Relaxed crystal structures

UCoIr5Zn (P4/mmm), relaxed in PBE:
{"group": "P4/mmm", "cell": {"a": 4.042, "c": 7.423}, "sites": [["U", "1a", 0, 0, 0], ["Co", "1b", 0, 0, 0.5], ["Ir", "1c", 0.5, 0.5, 0], ["Zn", "1d", 0.5, 0.5, 0.5], ["Ir", "4i", 0, 0.5, 0.2633]]}

UMgCoIr5 (P4/mmm), relaxed in PBE:
{"group": "P4/mmm", "cell": {"a": 4.04, "c": 7.482}, "sites": [["U", "1a", 0, 0, 0], ["Mg", "1b", 0, 0, 0.5], ["Ir", "1c", 0.5, 0.5, 0], ["Co", "1d", 0.5, 0.5, 0.5], ["Ir", "4i", 0, 0.5, 0.2623]]}

LiUCoIr5 (P4/mmm), relaxed in PBE:
{"group": "P4/mmm", "cell": {"a": 4.051, "c": 7.111}, "sites": [["U", "1a", 0, 0, 0], ["Li", "1b", 0, 0, 0.5], ["Ir", "1c", 0.5, 0.5, 0], ["Co", "1d", 0.5, 0.5, 0.5], ["Ir", "4i", 0, 0.5, 0.2767]]}

ThUCoRu5 (P4/mmm), relaxed in PBE:
{"group": "P4/mmm", "cell": {"a": 4.026, "c": 8.038}, "sites": [["U", "1a", 0, 0, 0], ["Th", "1b", 0, 0, 0.5], ["Ru", "1c", 0.5, 0.5, 0], ["Co", "1d", 0.5, 0.5, 0.5], ["Ru", "4i", 0, 0.5, 0.2396]]}

UScCoIr5 (P4/mmm), relaxed in PBE:
{"group": "P4/mmm", "cell": {"a": 4.017, "c": 7.723}, "sites": [["U", "1a", 0, 0, 0], ["Sc", "1b", 0, 0, 0.5], ["Ir", "1c", 0.5, 0.5, 0], ["Co", "1d", 0.5, 0.5, 0.5], ["Ir", "4i", 0, 0.5, 0.2562]]}
